Relaxed structures: Pbam Ti9Se2(010) on Cmcm HfSi2(021)

5 cells of Ti9Se2(010) on 4 of HfSi2(021), with [102] along [31-2]; the film is strained by +4.8% and −3.9% in the plane and +0.4% along its normal. The learned potential PET-MAD placed the film on the substrate, for up to three pairs of terminations. DFT then relaxed up to 6 Å on each side of the interface, with the rest of the substrate held and the rest of the film rigid, and the same atoms of each slab alone.

The interface (32 Hf, 20 Se, 64 Si and 90 Ti atoms), relaxed in r2SCAN+rVV10:
206
Lattice="5.4742 8.1304 0 -9.1237 8.1304 0 0 0 40.96" pbc="T T F"
Si -5.47 4.949 6.779
Si -1.82 4.949 6.779
Si 1.829 4.949 6.779
Si -3.645 13.079 6.779
Si -7.296 9.311 7.216
Si -3.647 9.311 7.216
Si 0.003 9.311 7.216
Si 3.652 9.311 7.216
Hf -7.297 6.688 7.889
Hf -3.647 6.688 7.889
Hf 0.002 6.688 7.889
Hf 3.652 6.688 7.889
Hf 0 3.204 8.059
Hf -5.474 11.334 8.059
Hf -1.825 11.334 8.059
Hf 1.825 11.334 8.059
Si 0.002 0.478 8.717
Si -5.472 8.608 8.717
Si -1.822 8.608 8.717
Si 1.827 8.608 8.717
Si -5.473 5.131 9.103
Si -1.824 5.131 9.103
Si 1.826 5.131 9.103
Si -3.648 13.262 9.103
Si -1.825 2.928 10.024
Si 1.825 2.928 10.024
Si -3.65 11.059 10.024
Si 0 11.059 10.024
Si -7.298 7.724 10.445
Si -3.649 7.724 10.445
Si 0.001 7.724 10.445
Si 3.65 7.724 10.445
Hf -3.649 5.036 11.093
Hf 0 5.036 11.093
Hf -5.474 13.167 11.093
Hf -1.825 13.167 11.093
Hf -0.001 1.483 11.364
Hf -5.475 9.614 11.364
Hf -1.826 9.614 11.364
Hf 1.824 9.614 11.364
Si -5.474 6.913 12.027
Si -1.825 6.913 12.027
Si 1.825 6.913 12.027
Si -3.649 15.044 12.027
Si -1.825 3.543 12.375
Si 1.825 3.543 12.375
Si -3.649 11.674 12.375
Si 0 11.674 12.375
Si -7.299 9.471 13.307
Si -3.649 9.471 13.307
Si 0 9.471 13.307
Si 3.65 9.471 13.307
Si -3.655 6.097 13.681
Si -0.02 6.106 13.661
Si 3.658 6.088 13.67
Si -1.802 14.228 13.673
Hf -3.646 3.402 14.322
Hf -0.026 3.399 14.339
Hf -5.474 11.521 14.298
Hf -1.802 11.532 14.35
Hf -5.438 7.996 14.599
Hf -1.848 8.005 14.615
Hf 1.837 7.979 14.584
Hf -3.668 16.1 14.613
Si 1.791 5.292 15.218
Si -5.487 5.279 15.35
Si -1.849 5.308 15.279
Si -3.612 13.394 15.293
Si -7.321 10.045 15.622
Si -1.864 1.902 15.673
Si -3.636 10.13 15.694
Si 0.041 10.056 15.669
Si -7.252 7.784 16.451
Si -0.007 7.845 16.496
Si 3.63 7.839 16.632
Si -3.638 8.004 16.697
Si -5.497 12.626 16.765
Si -3.608 4.43 16.93
Si -0.125 4.436 16.953
Si -1.76 12.59 17.059
Hf -0.046 1.683 17.596
Hf -5.548 9.924 17.605
Hf 1.764 6.298 17.748
Hf 1.846 9.784 17.729
Hf -1.74 9.918 17.653
Hf -1.883 6.371 17.843
Hf -3.647 14.443 17.826
Hf -5.342 6.422 17.905
Si 1.75 3.671 18.215
Si -1.846 3.645 18.544
Si -7.346 8.206 18.646
Si 0.228 11.914 18.564
Si -0.032 8.142 18.786
Si -4.831 12.251 19.029
Si 3.577 7.882 19.059
Si -3.784 8.48 19.078
Ti 0.426 10.132 20.503
Se -1.874 11.248 20.588
Se 0.505 1.667 20.711
Ti 2.224 3.702 20.665
Se 0.009 4.96 20.741
Ti -5.717 5.19 20.723
Ti 1.464 7.215 20.672
Ti -6.147 8.434 20.737
Ti -3.115 4.154 20.794
Ti 3.997 5.938 20.824
Ti -4.359 10.509 20.849
Se -2.537 14.542 20.756
Se -1.094 8.026 21.044
Ti 3.221 9.498 20.974
Ti -3.712 7.148 21.192
Ti -0.643 3.164 22.45
Ti -3.602 16.107 22.447
Ti -1.344 6.124 22.541
Ti -2.936 12.707 22.47
Ti -2.21 9.561 22.559
Ti -0.315 11.572 22.847
Ti 1.419 5.282 23.006
Ti -6.404 6.751 22.999
Ti 0.551 8.534 23.019
Ti -7.096 10.05 22.977
Ti 2.925 7.424 23.237
Ti -5.48 12.13 23.234
Ti -4.778 8.866 23.288
Ti 2.15 10.766 23.313
Ti -4.018 5.441 23.37
Ti -1.228 1.288 24.445
Ti -4.172 14.216 24.443
Ti -2.668 7.612 24.467
Ti -3.462 10.937 24.539
Ti -1.823 4.46 24.601
Ti 0.755 3.369 24.83
Ti -7.681 8.218 24.829
Ti -1.491 13.068 24.825
Ti 0.04 6.617 24.867
Ti -0.758 9.857 24.871
Ti 2.404 5.447 25.746
Ti -5.26 7.073 25.746
Ti 1.674 8.699 25.746
Ti -5.99 10.325 25.746
Ti 0.944 11.951 25.746
Se 0.46 1.573 26.63
Se -0.27 4.825 26.63
Se -1 8.078 26.63
Se -1.73 11.33 26.63
Se -2.46 14.582 26.63
Ti -1.939 2.737 26.845
Ti -2.669 5.989 26.845
Ti 4.265 7.615 26.845
Ti -3.399 9.241 26.845
Ti -4.129 12.493 26.845
Ti 1.536 3.554 28.048
Ti 0.806 6.807 28.048
Ti -6.858 8.433 28.048
Ti 0.076 10.059 28.048
Ti -0.654 13.311 28.048
Se -3.738 4.013 28.265
Se 3.196 5.639 28.265
Se -4.468 7.265 28.265
Se 2.466 8.891 28.265
Se -5.198 10.517 28.265
Ti -0.34 1.371 29.145
Ti -1.069 4.623 29.145
Ti -1.799 7.876 29.145
Ti -2.529 11.128 29.145
Ti -3.259 14.38 29.145
Ti -2.765 2.525 30.088
Ti -3.495 5.777 30.088
Ti 3.439 7.403 30.088
Ti -4.225 9.029 30.088
Ti -4.954 12.281 30.088
Ti 1.527 5.256 30.356
Ti -6.137 6.882 30.356
Ti 0.797 8.508 30.356
Ti -6.867 10.134 30.356
Ti 0.068 11.761 30.356
Ti -0.018 3.176 31.35
Ti -0.748 6.428 31.35
Ti -8.412 8.054 31.35
Ti -1.478 9.68 31.35
Ti -2.208 12.932 31.35
Ti -2.382 4.33 32.142
Ti -3.111 7.583 32.142
Ti 3.823 9.209 32.142
Ti -3.841 10.835 32.142
Ti -4.571 14.087 32.142
Ti -5.052 5.426 32.453
Ti 1.882 7.052 32.453
Ti -5.782 8.678 32.453
Ti 1.152 10.304 32.453
Ti -6.512 11.93 32.453
Ti 0.831 1.663 33.457
Ti 0.101 4.916 33.457
Ti -0.629 8.168 33.457
Ti -1.359 11.42 33.457
Ti -2.088 14.672 33.457
Ti -1.692 2.78 34.211
Ti -2.422 6.032 34.211
Ti 4.512 7.659 34.211
Ti -3.152 9.285 34.211
Ti -3.882 12.537 34.211
Se -4.054 3.947 34.292
Se 2.88 5.573 34.292
Se -4.784 7.199 34.292
Se 2.15 8.825 34.292
Se -5.514 10.451 34.292

The strained slab of Pbam Ti9Se2(010) alone (20 Se and 90 Ti atoms), relaxed in r2SCAN+rVV10:
110
Lattice="5.4742 8.1304 0 -9.1237 8.1304 0 0 0 26.88" pbc="T T F"
Se 0.276 1.506 6.545
Se -0.477 4.75 6.532
Se -1.216 8.01 6.538
Se -2.639 14.525 6.548
Se -1.921 11.272 6.551
Ti 1.857 3.592 6.746
Ti -5.793 5.214 6.749
Ti 1.111 6.836 6.67
Ti -6.522 8.471 6.736
Ti 0.394 10.076 6.742
Ti -3.276 4.071 7.431
Ti 3.627 5.776 7.416
Ti 2.914 8.921 7.406
Ti -4.741 10.6 7.439
Ti -4.006 7.362 7.451
Ti -0.785 2.96 8.405
Ti -1.519 6.215 8.402
Ti -2.247 9.48 8.415
Ti -2.978 12.741 8.408
Ti -3.702 15.985 8.41
Ti 1.204 5.157 8.768
Ti -6.432 6.776 8.796
Ti 0.478 8.378 8.774
Ti -7.168 10.031 8.79
Ti -0.231 11.647 8.792
Ti -4.062 5.606 9.516
Ti 2.872 7.257 9.546
Ti -4.796 8.892 9.536
Ti 2.129 10.463 9.516
Ti -5.548 12.15 9.511
Ti -1.133 1.188 10.512
Ti -1.878 4.408 10.493
Ti -2.615 7.671 10.495
Ti -3.342 10.958 10.496
Ti -4.058 14.181 10.508
Ti 0.764 3.333 10.794
Ti 0.032 6.579 10.793
Ti -7.629 8.205 10.799
Ti -0.7 9.829 10.795
Ti -1.426 13.087 10.794
Ti 2.448 5.427 11.753
Ti -5.216 7.053 11.753
Ti 1.718 8.679 11.753
Ti -5.946 10.305 11.753
Ti 0.988 11.931 11.753
Se 0.503 1.554 12.637
Se -0.226 4.806 12.637
Se -0.956 8.058 12.637
Se -1.686 11.31 12.637
Se -2.416 14.562 12.637
Ti -1.895 2.717 12.852
Ti -2.625 5.969 12.852
Ti 4.309 7.596 12.852
Ti -3.355 9.222 12.852
Ti -4.085 12.474 12.852
Ti 1.579 3.535 14.055
Ti 0.85 6.787 14.055
Ti -6.814 8.413 14.055
Ti 0.12 10.039 14.055
Ti -0.61 13.291 14.055
Se -3.694 3.993 14.272
Se 3.24 5.619 14.272
Se -4.424 7.246 14.272
Se 2.51 8.872 14.272
Se -5.154 10.498 14.272
Ti -0.296 1.352 15.153
Ti -1.026 4.604 15.153
Ti -1.756 7.856 15.153
Ti -2.485 11.108 15.153
Ti -3.215 14.36 15.153
Ti -2.721 2.505 16.095
Ti -3.451 5.757 16.095
Ti 3.483 7.384 16.095
Ti -4.181 9.01 16.095
Ti -4.911 12.262 16.095
Ti 1.571 5.237 16.363
Ti -6.093 6.863 16.363
Ti 0.841 8.489 16.363
Ti -6.823 10.115 16.363
Ti 0.111 11.741 16.363
Ti 0.026 3.156 17.357
Ti -0.704 6.408 17.357
Ti -8.368 8.034 17.357
Ti -1.434 9.66 17.357
Ti -2.164 12.913 17.357
Ti -2.338 4.311 18.149
Ti -3.068 7.563 18.149
Ti 3.866 9.189 18.149
Ti -3.798 10.815 18.149
Ti -4.527 14.067 18.149
Ti -5.008 5.406 18.46
Ti 1.926 7.032 18.46
Ti -5.738 8.658 18.46
Ti 1.196 10.284 18.46
Ti -6.468 11.911 18.46
Ti 0.875 1.644 19.464
Ti 0.145 4.896 19.464
Ti -0.585 8.148 19.464
Ti -1.315 11.4 19.464
Ti -2.045 14.652 19.464
Ti -1.648 2.761 20.218
Ti -2.378 6.013 20.218
Ti 4.556 7.639 20.218
Ti -3.108 9.265 20.218
Ti -3.838 12.517 20.218
Se -4.011 3.928 20.299
Se 2.924 5.554 20.299
Se -4.74 7.18 20.299
Se 2.194 8.806 20.299
Se -5.47 10.432 20.299
